Relaxed structures from a DFT study of interstitial H in amorphous In-Ga-Zn oxide (In:Ga:Zn = 1:3:6)

They can include metastable forms and reference structures, such as a clean host or a free molecule. Learned potentials proposed many of the starting structures, and made any amorphous part.

A periodic cell (Ga21HIn7O84Zn42, charge +1), relaxed in r2SCAN:
155
Lattice="12.4301 0 0 0 12.4301 0 0 0 12.4301" pbc="T T T"
Ga 8.16 9.533 0.132
O 0.568 4.285 0.292
Ga 3.574 8.806 0.343
Zn 5.589 11.458 0.296
Zn 3.365 1.495 0.371
Zn 6.248 6.893 0.431
Zn 5.167 4.147 0.861
O 3.498 5.223 0.934
O 7.503 11.097 0.918
O 4.979 9.796 1.023
Ga 8.757 0.007 1.084
Zn 11.41 3.351 1.173
Zn 11.176 8.52 1.28
O 4.475 0.265 1.388
Ga 1.973 4.309 1.442
O 9.28 8.857 1.383
O 11.518 6.534 1.5
Zn 9.576 5.871 1.685
O 0.874 10.491 1.665
O 10.54 12.207 1.746
O 2.504 2.579 1.761
O 2.612 8.258 1.85
O 9.711 3.892 2.071
O 5.699 6.356 2.148
Zn 6.008 1.098 2.236
O 7.917 1.171 2.191
O 5.914 3.095 2.273
Zn 7.963 3.138 2.521
Zn 12.353 11.916 2.551
In 3.583 6.516 2.776
O 12.309 2.735 2.864
O 1.676 5.397 2.925
Zn 5.329 9.525 2.864
Ga 2.067 9.747 2.867
Zn 0.174 6.836 3.105
Ga 1.518 2.025 3.235
O 8.466 6.57 3.242
Zn 3.659 12.334 3.162
O 1.736 0.196 3.345
O 11.272 8.443 3.353
In 9.104 8.691 3.478
Ga 6.475 7.154 3.583
O 3.668 10.437 3.63
Zn 10.658 3.27 3.711
Zn 9.878 12.387 3.652
O 7.019 8.977 3.773
O 4.592 7.908 3.961
O 5.094 0.89 4.083
In 5.155 3.19 4.244
O 9.733 1.724 4.436
O 7.403 3.694 4.404
O 4.166 5.027 4.429
O 1.022 10.062 4.4
O 11.858 12.421 4.449
O 1.516 7.47 4.46
O 9.618 10.654 4.508
O 2.563 2.703 4.6
H 1.331 8.414 4.649
Zn 2.225 4.605 4.665
O 10.52 4.695 5.025
In 8.475 5.416 5.068
Zn 3.917 9.252 5.243
In 11.382 9.473 5.189
Ga 1.024 11.783 5.159
O 6.683 6.605 5.345
Zn 8.103 2.18 5.402
O 7.479 0.346 5.694
O 9.418 8.187 5.673
Ga 5.691 0.549 5.845
Zn 11.044 1.183 5.755
Zn 4.976 5.925 6.01
Zn 7.27 8.472 5.977
O 0.996 4.928 6.072
Zn 8.636 11.296 6.104
O 5.293 2.346 6.229
O 2.127 0.275 6.281
Ga 11.756 4.298 6.309
Zn 2.495 2.136 6.436
Zn 1.32 6.809 6.357
O 12.156 7.977 6.632
O 5.359 8.902 6.554
O 12.311 10.843 6.649
O 11.935 2.515 6.805
O 2.714 9.628 6.81
O 3.281 6.442 6.942
O 9.984 0.155 7.135
O 8.636 5.815 7.123
O 8.289 2.766 7.235
O 7.808 9.968 7.239
O 5.04 11.946 7.234
In 10.312 7.109 7.275
Zn 3.089 11.486 7.404
Zn 0.912 9.372 7.53
Zn 3.945 8.176 7.646
O 3.192 3.389 7.71
O 5.625 4.988 7.665
Ga 5.131 3.249 7.818
Zn 5.95 10.256 7.827
O 11.104 5.107 7.882
Ga 8.743 1.244 8.118
Ga 11.338 11.622 8.051
Zn 9.165 4.173 8.212
Ga 2.904 5.164 8.272
Zn 7.077 6.039 8.413
Ga 11.798 2.15 8.635
O 1.33 6.178 8.715
O 7.508 0.227 8.929
O 12.423 0.449 8.876
O 10.485 10.332 8.925
O 6.846 7.843 9.065
In 8.567 9.282 9.06
Zn 5.304 0.083 9.23
O 10.014 2.258 9.198
O 5.254 2.188 9.348
Ga 12.319 5.166 9.309
O 9.989 7.746 9.278
O 3.159 11.918 9.312
O 3.455 8.239 9.445
O 0.736 9.052 9.396
O 0.382 3.402 9.505
O 8.316 5.115 9.716
O 5.468 10.154 9.775
Ga 1.764 7.644 9.931
O 3.499 4.835 9.97
Zn 3.448 10.145 9.996
Zn 11.355 9.093 10.141
Zn 1.544 0.177 10.169
Zn 3.532 2.968 10.33
Ga 5.816 8.441 10.489
Zn 9.675 6.373 10.64
Zn 7.93 11.945 10.645
O 11.531 5.9 10.725
O 8.614 10.184 10.898
Ga 6.139 2.024 11.068
Zn 9.573 2.236 11.124
O 6.054 0.175 11.188
O 2.232 1.766 11.162
Zn 0.638 2.85 11.383
O 7.742 2.843 11.426
Ga 7.678 4.709 11.412
Zn 3.557 5.961 11.504
O 1.805 6.956 11.601
O 0.375 11.868 11.559
O 4.587 7.634 11.743
O 2.576 9.94 11.738
O 9.295 0.386 11.785
O 6.023 5.208 11.9
O 7.088 8.244 11.87
O 11.309 2.217 12.025
O 4.715 2.692 11.991
O 11.895 9.041 12.007
Zn 11.244 0.237 12.197
Ga 0.832 10.246 12.245
O 8.892 5.765 12.308
Zn 0.146 6.245 12.31

A periodic cell (Ga21HIn7O84Zn42, charge +1), relaxed in HSE06:
155
Lattice="12.4301 0 0 0 12.4301 0 0 0 12.4301" pbc="T T T"
Ga 8.155 9.539 0.134
O 0.58 4.284 0.301
Ga 3.59 8.812 0.344
Zn 5.592 11.47 0.31
Zn 3.368 1.507 0.388
Zn 6.237 6.879 0.419
Zn 5.169 4.138 0.855
O 3.506 5.219 0.932
O 7.508 11.106 0.906
O 4.986 9.799 1.028
Ga 8.762 0.006 1.083
Zn 11.418 3.336 1.168
Zn 11.16 8.529 1.276
O 4.486 0.274 1.402
Ga 1.983 4.31 1.449
O 9.27 8.878 1.395
O 11.521 6.552 1.495
Zn 9.581 5.871 1.674
O 0.886 10.474 1.668
O 10.54 12.194 1.747
O 2.496 2.582 1.777
O 2.645 8.263 1.856
O 9.72 3.899 2.061
O 7.92 1.17 2.18
O 5.697 6.38 2.153
Zn 6.008 1.117 2.263
O 5.935 3.113 2.282
Zn 7.983 3.129 2.508
Zn 12.36 11.89 2.557
O 12.292 2.718 2.846
In 3.598 6.513 2.77
O 1.699 5.412 2.918
Zn 5.318 9.509 2.87
Ga 2.08 9.744 2.872
Zn 0.172 6.846 3.099
Ga 1.492 2.012 3.233
O 8.469 6.574 3.246
Zn 3.665 12.345 3.177
O 1.737 0.188 3.34
O 11.258 8.45 3.361
In 9.103 8.691 3.482
Ga 6.482 7.151 3.588
O 3.672 10.44 3.638
Zn 10.653 3.269 3.703
Zn 9.898 12.376 3.655
O 7.022 8.968 3.781
O 4.588 7.897 3.971
O 5.085 0.928 4.102
In 5.248 3.224 4.263
O 9.749 1.715 4.436
O 7.444 3.698 4.403
O 4.179 4.997 4.429
O 1.018 10.06 4.395
O 11.866 12.421 4.449
O 1.502 7.486 4.452
O 9.623 10.645 4.517
O 2.446 2.693 4.634
H 1.312 8.425 4.642
Zn 2.23 4.594 4.652
O 10.515 4.681 5.031
In 8.488 5.428 5.064
Zn 3.916 9.251 5.249
In 11.37 9.459 5.192
Ga 1.018 11.771 5.158
O 6.685 6.592 5.341
Zn 8.126 2.17 5.406
O 7.473 0.341 5.676
O 9.426 8.182 5.674
Zn 11.05 1.181 5.761
Ga 5.696 0.574 5.854
Zn 4.968 5.924 6.009
Zn 7.261 8.472 5.973
O 0.984 4.936 6.051
Zn 8.63 11.299 6.106
O 5.366 2.38 6.232
O 2.089 0.266 6.297
Ga 11.758 4.296 6.306
Zn 1.314 6.804 6.337
Zn 2.365 2.151 6.458
O 12.147 7.971 6.626
O 5.354 8.898 6.564
O 12.284 10.827 6.645
O 11.964 2.515 6.806
O 2.709 9.633 6.813
O 3.273 6.442 6.941
O 9.99 0.157 7.139
O 8.64 5.825 7.112
O 8.343 2.761 7.225
O 7.812 9.963 7.246
O 5.042 11.96 7.23
In 10.311 7.11 7.271
Zn 3.091 11.498 7.4
Zn 0.902 9.37 7.522
Zn 3.927 8.178 7.649
O 3.177 3.393 7.693
O 5.605 4.993 7.676
Ga 5.103 3.256 7.814
Zn 5.952 10.263 7.818
O 11.105 5.108 7.872
Ga 8.761 1.248 8.127
Ga 11.334 11.617 8.051
Zn 9.169 4.185 8.199
Ga 2.905 5.166 8.272
Zn 7.074 6.037 8.413
Ga 11.803 2.141 8.634
O 1.327 6.166 8.716
O 7.517 0.256 8.938
O 12.424 0.442 8.87
O 10.472 10.353 8.946
O 6.868 7.842 9.081
In 8.574 9.28 9.056
Zn 5.272 0.087 9.239
O 10.031 2.246 9.203
O 5.24 2.196 9.343
Ga 12.318 5.159 9.298
O 9.991 7.753 9.259
O 3.158 11.905 9.314
O 3.432 8.232 9.442
O 0.726 9.041 9.386
O 0.374 3.399 9.501
O 8.316 5.111 9.707
O 5.461 10.141 9.765
Ga 1.75 7.637 9.923
O 3.49 4.835 9.969
Zn 3.446 10.13 10.001
Zn 11.357 9.105 10.139
Zn 1.548 0.179 10.179
Zn 3.54 2.971 10.344
Ga 5.839 8.45 10.495
Zn 9.677 6.365 10.62
Zn 7.924 11.944 10.644
O 11.528 5.885 10.711
O 8.58 10.172 10.888
Ga 6.143 2.021 11.051
Zn 9.576 2.219 11.119
O 6.045 0.178 11.179
O 2.233 1.772 11.169
O 7.743 2.841 11.405
Zn 0.636 2.857 11.38
Ga 7.689 4.703 11.404
Zn 3.541 5.973 11.501
O 1.791 6.952 11.59
O 0.385 11.864 11.571
O 4.589 7.642 11.73
O 2.579 9.933 11.746
O 9.297 0.377 11.787
O 6.04 5.194 11.903
O 7.079 8.252 11.891
O 11.313 2.21 12.022
O 4.728 2.68 11.991
O 11.89 9.059 12.008
Zn 11.247 0.234 12.201
O 8.895 5.762 12.296
Zn 0.137 6.229 12.3
Ga 0.839 10.242 12.251

A periodic cell (Ga21HIn7O84Zn42, charge +1), relaxed in r2SCAN:
155
Lattice="12.4301 0 0 0 12.4301 0 0 0 12.4301" pbc="T T T"
O 0.505 4.435 0.21
Ga 8.174 9.501 0.16
Zn 5.614 11.446 0.347
Zn 6.215 6.834 0.414
Ga 3.659 8.789 0.365
Zn 3.324 1.515 0.486
Zn 5.128 4.119 0.888
O 3.468 5.201 0.871
O 7.532 11.105 0.91
Zn 11.331 3.502 1.101
O 5.09 9.731 1.061
Ga 8.841 12.377 1.263
O 4.477 0.217 1.385
Ga 1.886 4.354 1.403
Zn 11.268 8.612 1.374
O 9.329 8.91 1.412
O 11.502 6.567 1.476
Zn 9.572 5.931 1.655
O 0.715 9.896 1.695
O 2.426 2.657 1.768
O 2.77 8.148 1.811
O 10.66 12.131 1.855
O 9.629 3.939 2.056
O 5.665 6.352 2.14
Zn 5.997 1 2.308
O 7.904 1.137 2.256
O 5.895 3.022 2.269
Zn 7.941 3.1 2.532
Zn 0.099 11.551 2.525
O 1.695 0.188 2.733
O 12.236 2.914 2.739
In 3.568 6.452 2.779
O 1.631 5.421 2.903
Zn 5.145 9.451 2.964
Ga 1.293 1.925 3.129
Zn 0.165 6.826 3.091
Ga 1.905 9.304 3.13
Zn 3.529 12.153 3.114
O 8.419 6.566 3.207
O 11.173 8.303 3.422
In 9.062 8.682 3.484
Ga 6.46 7.137 3.577
Zn 10.629 3.321 3.682
O 3.476 10.278 3.748
Zn 10.281 0.064 3.77
O 6.971 8.972 3.782
O 4.98 0.754 4.081
O 4.569 7.791 4.074
In 5.184 3.111 4.238
O 1.553 7.783 4.21
O 0.671 10.411 4.222
O 7.391 3.654 4.428
O 4.082 4.872 4.364
O 12.141 0.554 4.539
O 9.738 1.786 4.506
O 9.787 10.727 4.526
O 2.191 2.585 4.603
Zn 2.115 4.476 4.566
O 10.52 4.709 5.047
In 8.464 5.408 5.038
In 11.417 9.411 5.149
O 6.656 6.541 5.326
Zn 3.82 9.057 5.42
Ga 0.883 11.844 5.352
Zn 8.07 2.154 5.469
O 7.405 0.335 5.713
O 9.268 8.17 5.652
Ga 5.602 0.485 5.843
Zn 11.083 1.494 5.864
Zn 4.929 5.808 5.868
Zn 7.226 8.471 5.949
O 1.022 5.186 5.974
Zn 1.452 7.075 6.027
Zn 8.63 11.341 5.95
O 5.257 2.285 6.197
O 2.176 0.248 6.29
Ga 11.82 4.505 6.312
Zn 2.102 2.165 6.457
O 12.075 7.983 6.602
O 5.373 8.89 6.617
O 12.279 10.896 6.692
O 12.164 2.726 6.888
O 3.348 6.482 6.923
O 2.587 9.598 6.896
O 10.137 0.257 7.118
O 8.606 5.746 7.107
O 7.802 10.039 7.168
O 8.304 2.679 7.329
In 10.155 7.189 7.3
O 5.013 11.955 7.332
Zn 3.055 11.441 7.434
O 5.564 4.865 7.533
O 3.039 3.378 7.647
Zn 0.75 9.357 7.553
Ga 4.957 3.179 7.763
Zn 5.948 10.283 7.84
O 11.074 5.209 7.888
Zn 4.693 7.573 7.912
H 2.938 8.9 8.147
Ga 11.488 11.814 8.098
Ga 8.886 1.196 8.194
Zn 9.215 4.144 8.212
Ga 2.796 5.166 8.176
Zn 7.046 5.788 8.368
Ga 11.905 2.308 8.711
O 1.308 6.218 8.673
O 0.17 0.624 8.894
O 6.242 7.402 9.015
O 3.25 8.443 9.042
In 8.799 10.064 8.954
O 8.006 12.286 9
O 10.111 2.308 9.235
O 9.72 8.052 9.182
O 10.75 10.633 9.193
Zn 5.012 0.126 9.321
O 5.188 2.166 9.324
Ga 12.257 5.327 9.332
O 0.656 9.071 9.41
O 3.117 11.867 9.372
O 0.366 3.6 9.623
O 8.358 5.137 9.704
O 5.528 10.054 9.798
O 3.512 4.875 9.872
Ga 1.692 7.662 9.852
Zn 3.568 10.138 10.112
Zn 11.29 8.978 10.155
Zn 1.546 0.163 10.32
Zn 3.484 3.05 10.391
Ga 5.973 8.386 10.517
O 11.48 6.344 10.577
Zn 9.539 6.596 10.568
O 8.516 10.211 10.947
Zn 7.902 12.042 10.919
O 6.007 0.194 11.123
Ga 6.096 2.062 11.054
O 2.226 1.798 11.2
Zn 9.616 2.183 11.162
O 7.755 2.804 11.313
Zn 0.663 2.901 11.443
Ga 7.751 4.682 11.408
Zn 3.518 5.961 11.465
O 1.816 6.99 11.508
O 4.582 7.659 11.619
O 0.451 11.807 11.739
O 2.621 9.9 11.761
O 6.089 5.126 11.941
O 7.212 8.109 11.863
O 9.36 0.4 11.965
O 11.351 2.22 12.049
O 4.679 2.683 11.996
O 11.877 8.932 11.973
O 8.994 5.744 12.243
Zn 0.078 6.424 12.246
Ga 0.847 10.09 12.259
Zn 11.337 0.257 12.359

A periodic cell (Ga21HIn7O84Zn42, charge +1), relaxed in HSE06:
155
Lattice="12.4301 0 0 0 12.4301 0 0 0 12.4301" pbc="T T T"
O 0.516 4.429 0.223
Ga 8.169 9.501 0.158
Zn 6.206 6.827 0.402
Ga 3.658 8.792 0.37
Zn 5.611 11.45 0.354
Zn 3.327 1.521 0.485
Zn 5.136 4.108 0.884
O 3.479 5.195 0.873
O 7.534 11.112 0.883
Zn 11.348 3.478 1.113
O 5.079 9.737 1.065
Ga 8.841 12.376 1.254
O 4.483 0.223 1.389
Ga 1.9 4.357 1.407
Zn 11.243 8.611 1.364
O 9.309 8.92 1.424
O 11.504 6.578 1.474
Zn 9.574 5.919 1.648
O 0.733 9.906 1.704
O 2.421 2.658 1.765
O 2.784 8.147 1.818
O 10.652 12.123 1.857
O 9.637 3.934 2.05
O 5.663 6.373 2.14
O 7.904 1.126 2.246
Zn 5.992 1.012 2.33
O 5.907 3.031 2.284
Zn 7.958 3.082 2.538
Zn 0.112 11.553 2.539
O 1.699 0.198 2.758
O 12.239 2.913 2.756
In 3.583 6.451 2.772
O 1.656 5.432 2.897
Zn 5.138 9.434 2.962
Ga 1.3 1.934 3.129
Zn 0.169 6.834 3.082
Ga 1.912 9.304 3.131
Zn 3.535 12.154 3.118
O 8.416 6.56 3.209
O 11.159 8.315 3.42
In 9.059 8.665 3.49
Ga 6.465 7.133 3.578
Zn 10.625 3.329 3.684
O 3.478 10.274 3.75
Zn 10.272 0.052 3.771
O 6.974 8.961 3.781
O 4.982 0.765 4.093
O 4.564 7.781 4.077
In 5.234 3.135 4.249
O 1.536 7.794 4.207
O 0.678 10.411 4.231
O 7.409 3.653 4.438
O 4.095 4.859 4.363
O 12.126 0.531 4.543
O 9.741 1.784 4.496
O 9.788 10.716 4.545
O 2.167 2.597 4.608
Zn 2.121 4.484 4.564
O 10.503 4.717 5.045
In 8.463 5.42 5.04
In 11.425 9.42 5.13
O 6.652 6.53 5.318
Zn 3.82 9.057 5.423
Ga 0.88 11.844 5.356
Zn 8.09 2.147 5.481
O 9.246 8.15 5.644
O 7.403 0.331 5.704
Ga 5.608 0.493 5.845
Zn 11.079 1.485 5.859
O 0.997 5.192 5.948
Zn 4.922 5.809 5.868
Zn 7.218 8.469 5.943
Zn 1.425 7.07 6.017
Zn 8.623 11.336 5.964
O 5.253 2.291 6.196
O 2.186 0.234 6.282
Ga 11.802 4.513 6.307
Zn 2.199 2.143 6.439
O 12.053 8.001 6.586
O 5.374 8.894 6.618
O 12.281 10.905 6.695
O 12.095 2.746 6.893
O 3.353 6.475 6.932
O 2.583 9.591 6.901
O 10.137 0.258 7.125
O 8.605 5.753 7.102
O 7.813 10.03 7.188
O 8.305 2.667 7.34
In 10.143 7.202 7.29
O 5.02 11.959 7.328
Zn 3.063 11.433 7.431
O 5.57 4.865 7.535
Zn 0.739 9.36 7.545
O 3.059 3.38 7.652
Ga 4.974 3.184 7.766
Zn 5.957 10.285 7.839
O 11.069 5.237 7.877
Zn 4.683 7.591 7.92
Ga 11.49 11.821 8.095
Ga 8.896 1.194 8.206
Zn 9.204 4.149 8.202
Ga 2.813 5.166 8.184
H 2.922 8.893 8.157
Zn 7.044 5.804 8.367
Ga 11.89 2.313 8.702
O 1.315 6.205 8.671
O 0.159 0.635 8.891
O 6.229 7.406 9.024
O 3.233 8.442 9.043
In 8.817 10.066 8.957
O 8.026 12.279 9.004
O 10.105 2.303 9.243
O 9.73 8.055 9.167
O 10.755 10.637 9.184
Zn 5.002 0.128 9.322
O 5.197 2.169 9.322
Ga 12.253 5.33 9.314
O 0.65 9.051 9.396
O 3.113 11.864 9.37
O 0.34 3.604 9.619
O 8.354 5.136 9.7
Ga 1.681 7.651 9.848
O 5.512 10.049 9.795
O 3.508 4.872 9.878
Zn 3.553 10.135 10.113
Zn 11.296 8.992 10.158
Zn 1.54 0.177 10.318
Zn 3.502 3.044 10.39
Ga 5.962 8.39 10.52
O 11.485 6.333 10.571
Zn 9.549 6.581 10.551
O 8.523 10.191 10.94
Zn 7.903 12.021 10.92
Ga 6.106 2.056 11.048
O 6.012 0.196 11.114
O 2.224 1.81 11.198
Zn 9.618 2.173 11.164
O 7.755 2.808 11.31
Zn 0.655 2.912 11.434
Ga 7.755 4.681 11.402
Zn 3.51 5.965 11.469
O 1.808 6.981 11.498
O 4.574 7.664 11.621
O 0.458 11.81 11.746
O 2.616 9.892 11.766
O 6.101 5.118 11.947
O 7.188 8.128 11.871
O 9.36 0.394 11.962
O 4.692 2.673 11.993
O 11.873 8.959 11.979
O 11.353 2.215 12.055
O 8.986 5.748 12.235
Zn 0.074 6.402 12.241
Ga 0.849 10.098 12.274
Zn 11.337 0.253 12.364

A periodic cell (Ga21HIn7O84Zn42, charge +1), relaxed in r2SCAN:
155
Lattice="12.4301 0 0 0 12.4301 0 0 0 12.4301" pbc="T T T"
O 0.553 4.349 0.244
Ga 8.249 9.54 0.17
Zn 5.668 11.48 0.278
Zn 3.338 1.529 0.351
Zn 6.293 6.844 0.42
Ga 3.604 8.843 0.387
Zn 5.136 4.133 0.837
O 3.503 5.246 0.895
O 7.549 11.076 0.983
Zn 11.398 3.444 1.147
O 4.93 9.921 1.124
Ga 8.821 12.408 1.192
O 4.51 0.293 1.291
Zn 11.311 8.578 1.344
Ga 1.954 4.359 1.397
O 9.39 8.893 1.419
O 11.511 6.542 1.49
O 2.509 2.651 1.713
Zn 9.595 5.885 1.665
O 0.617 9.959 1.705
O 2.704 8.195 1.826
O 10.628 12.164 1.833
O 9.675 3.909 2.058
O 5.745 6.296 2.142
Zn 6.014 1.068 2.235
O 7.907 1.198 2.166
O 5.862 3.066 2.258
Zn 7.932 3.143 2.527
Zn 0.052 11.624 2.606
O 1.695 0.21 2.809
O 12.329 2.93 2.829
In 3.609 6.501 2.755
Zn 5.574 9.423 2.765
O 1.675 5.409 2.905
Zn 3.572 12.261 2.917
Ga 1.432 1.984 3.109
Zn 0.183 6.757 3.114
Ga 1.738 9.256 3.106
O 8.487 6.526 3.265
O 11.284 8.287 3.466
In 9.183 8.636 3.499
Ga 6.566 7.071 3.563
Zn 10.159 0.005 3.745
Zn 10.653 3.284 3.691
O 4.7 7.963 3.844
O 7.121 8.931 3.794
O 3.296 10.412 3.819
O 5.006 0.742 4.021
In 5.029 3.124 4.181
O 1.642 7.741 4.213
O 0.658 10.414 4.284
O 9.682 1.762 4.43
O 7.32 3.663 4.407
O 4.126 5.011 4.409
O 2.548 2.631 4.491
H 2.814 10.87 4.527
O 12.032 0.49 4.553
Zn 2.175 4.524 4.603
O 9.767 10.703 4.573
O 10.49 4.672 5.054
In 8.446 5.334 5.1
Zn 3.933 8.991 5.249
In 11.403 9.411 5.238
O 6.675 6.566 5.337
Zn 8.025 2.141 5.378
Ga 0.786 11.883 5.435
O 7.42 0.322 5.687
O 9.406 8.2 5.71
Ga 5.622 0.473 5.786
Zn 10.928 1.409 5.863
O 0.958 5.107 5.931
Zn 4.976 5.855 5.995
Zn 1.41 6.998 6.014
Zn 7.305 8.425 5.992
Zn 8.646 11.313 6.087
O 2.271 0.197 6.16
O 5.111 2.262 6.186
Zn 2.667 2.073 6.334
Ga 11.784 4.386 6.316
O 12.189 7.979 6.627
O 5.379 8.806 6.578
O 2.706 9.585 6.733
O 12.292 10.884 6.773
O 11.959 2.629 6.889
O 3.268 6.461 6.878
O 8.619 5.82 7.133
O 9.972 0.206 7.162
O 8.289 2.771 7.208
O 7.799 9.978 7.224
O 5.046 11.897 7.239
In 10.312 7.103 7.277
Zn 3.105 11.422 7.421
Zn 0.94 9.35 7.546
O 3.155 3.418 7.641
O 5.663 4.938 7.615
Zn 3.953 8.136 7.687
Ga 5.085 3.23 7.785
Zn 5.939 10.204 7.816
O 11.101 5.15 7.894
Ga 8.731 1.282 8.146
Ga 11.288 11.684 8.138
Zn 9.161 4.181 8.216
Ga 2.835 5.186 8.22
Zn 7.059 6.038 8.424
Ga 11.799 2.209 8.696
O 1.311 6.19 8.732
O 10.45 10.356 8.95
O 7.546 0.22 8.962
O 12.389 0.493 8.953
O 6.858 7.839 9.121
In 8.552 9.311 9.056
Zn 5.396 0.054 9.205
O 9.997 2.298 9.229
O 5.245 2.161 9.304
Ga 12.3 5.21 9.339
O 9.958 7.762 9.254
O 3.097 11.879 9.302
O 0.738 9.079 9.4
O 0.382 3.458 9.548
O 3.436 8.25 9.455
O 8.305 5.118 9.716
O 5.471 10.163 9.776
O 3.521 4.864 9.902
Ga 1.745 7.648 9.922
Zn 3.443 10.142 10.027
Zn 11.335 9.068 10.103
Zn 1.524 0.135 10.238
Zn 3.513 3 10.305
Ga 5.858 8.479 10.544
Zn 9.63 6.406 10.643
O 11.479 5.939 10.732
Zn 8.003 11.98 10.697
O 8.595 10.182 10.912
Ga 6.13 2.025 11.039
O 2.223 1.773 11.131
O 6.098 0.177 11.173
Zn 9.586 2.198 11.174
O 7.745 2.827 11.405
Zn 0.653 2.87 11.404
Ga 7.67 4.689 11.404
Zn 3.573 5.994 11.463
O 1.812 6.96 11.584
O 0.421 11.813 11.692
O 4.613 7.68 11.764
O 2.592 9.956 11.78
O 9.354 0.359 11.881
O 4.703 2.703 11.938
O 6.006 5.193 11.867
O 11.888 8.925 11.924
O 7.079 8.304 11.974
O 11.33 2.219 12.056
Zn 11.324 0.257 12.335
O 8.82 5.812 12.314
Zn 0.124 6.327 12.288
Ga 0.819 10.118 12.257

A periodic cell (Ga21HIn7O84Zn42, charge +1), relaxed in HSE06:
155
Lattice="12.4301 0 0 0 12.4301 0 0 0 12.4301" pbc="T T T"
O 0.576 4.338 0.248
Ga 8.228 9.54 0.167
Zn 5.661 11.491 0.298
Zn 3.345 1.533 0.383
Zn 6.269 6.826 0.404
Ga 3.616 8.836 0.375
Zn 5.145 4.112 0.832
O 3.517 5.231 0.891
O 7.546 11.082 0.971
Zn 11.402 3.428 1.129
O 4.942 9.902 1.112
Ga 8.82 12.401 1.179
O 4.521 0.294 1.329
Zn 11.287 8.58 1.333
Ga 1.972 4.345 1.403
O 9.369 8.904 1.417
O 11.518 6.55 1.481
Zn 9.598 5.891 1.651
O 0.631 9.951 1.713
O 2.509 2.645 1.751
O 2.734 8.189 1.825
O 10.619 12.146 1.829
O 9.685 3.921 2.04
O 7.914 1.184 2.162
O 5.736 6.336 2.15
Zn 6.015 1.085 2.277
O 5.903 3.085 2.272
Zn 7.968 3.127 2.5
Zn 0.061 11.609 2.624
In 3.623 6.495 2.747
O 1.69 0.211 2.805
O 12.296 2.906 2.798
Zn 5.537 9.39 2.767
O 1.706 5.413 2.896
Zn 3.568 12.313 2.968
Ga 1.39 1.975 3.12
Zn 0.182 6.758 3.095
Ga 1.75 9.243 3.092
O 8.488 6.537 3.264
O 11.252 8.297 3.45
In 9.167 8.653 3.492
Ga 6.575 7.072 3.572
Zn 10.15 0 3.737
Zn 10.644 3.294 3.679
O 7.11 8.925 3.79
O 3.283 10.414 3.819
O 4.68 7.952 3.872
O 5.001 0.799 4.057
In 5.205 3.195 4.228
O 1.6 7.739 4.188
O 0.67 10.396 4.299
O 9.703 1.762 4.43
O 7.394 3.683 4.398
O 4.151 4.98 4.411
H 2.741 10.84 4.497
O 12.014 0.45 4.551
O 2.352 2.611 4.569
Zn 2.195 4.509 4.582
O 9.763 10.69 4.57
O 10.503 4.669 5.056
In 8.48 5.367 5.094
In 11.396 9.393 5.215
O 6.68 6.558 5.337
Zn 3.953 9.036 5.261
Zn 8.057 2.139 5.389
Ga 0.751 11.854 5.459
O 7.427 0.316 5.663
O 9.404 8.187 5.705
Ga 5.639 0.518 5.807
Zn 10.943 1.407 5.863
O 0.964 5.109 5.91
Zn 4.969 5.871 6.001
Zn 1.405 6.99 5.991
Zn 7.302 8.432 5.995
Zn 8.649 11.318 6.085
O 2.165 0.218 6.249
O 5.297 2.334 6.184
Ga 11.805 4.382 6.304
Zn 2.362 2.126 6.403
O 12.179 7.971 6.606
O 5.383 8.832 6.592
O 2.701 9.604 6.742
O 12.246 10.849 6.775
O 12.028 2.619 6.875
O 3.264 6.475 6.876
O 8.63 5.829 7.123
O 9.988 0.21 7.169
O 8.38 2.771 7.191
O 7.814 9.982 7.236
O 5.04 11.928 7.233
In 10.319 7.104 7.268
Zn 3.104 11.448 7.418
Zn 0.925 9.339 7.531
O 3.14 3.427 7.609
O 5.621 4.958 7.644
Zn 3.942 8.153 7.684
Ga 5.056 3.238 7.777
Zn 5.957 10.244 7.812
O 11.115 5.145 7.876
Ga 11.284 11.676 8.148
Ga 8.755 1.289 8.155
Zn 9.184 4.195 8.202
Ga 2.853 5.195 8.217
Zn 7.06 6.028 8.423
Ga 11.818 2.193 8.686
O 1.318 6.176 8.728
O 12.411 0.48 8.939
O 7.539 0.287 8.978
O 10.432 10.394 9.007
O 6.886 7.833 9.128
In 8.564 9.302 9.052
Zn 5.282 0.063 9.241
O 10.031 2.285 9.228
O 9.975 7.769 9.232
O 5.213 2.179 9.305
Ga 12.311 5.195 9.321
O 3.13 11.877 9.32
O 3.412 8.242 9.446
O 0.728 9.063 9.384
O 0.387 3.446 9.539
O 8.313 5.11 9.704
O 5.463 10.141 9.764
O 3.507 4.857 9.904
Ga 1.732 7.64 9.913
Zn 3.445 10.12 10.034
Zn 11.343 9.083 10.105
Zn 1.539 0.138 10.255
Zn 3.529 3 10.333
Ga 5.885 8.48 10.542
Zn 9.645 6.393 10.616
O 11.49 5.923 10.71
Zn 7.978 11.974 10.682
O 8.53 10.167 10.897
Ga 6.138 2.016 11.016
O 6.069 0.174 11.164
O 2.23 1.775 11.152
Zn 9.591 2.171 11.158
O 7.75 2.819 11.378
Zn 0.651 2.867 11.399
Ga 7.692 4.679 11.394
Zn 3.553 5.999 11.461
O 1.8 6.958 11.573
O 4.614 7.678 11.739
O 0.427 11.806 11.698
O 2.589 9.943 11.784
O 9.349 0.342 11.871
O 4.723 2.679 11.948
O 6.035 5.168 11.877
O 11.884 8.946 11.929
O 11.333 2.204 12.046
O 7.071 8.293 11.987
Zn 11.321 0.246 12.339
O 8.845 5.797 12.292
Zn 0.122 6.3 12.276
Ga 0.824 10.118 12.269
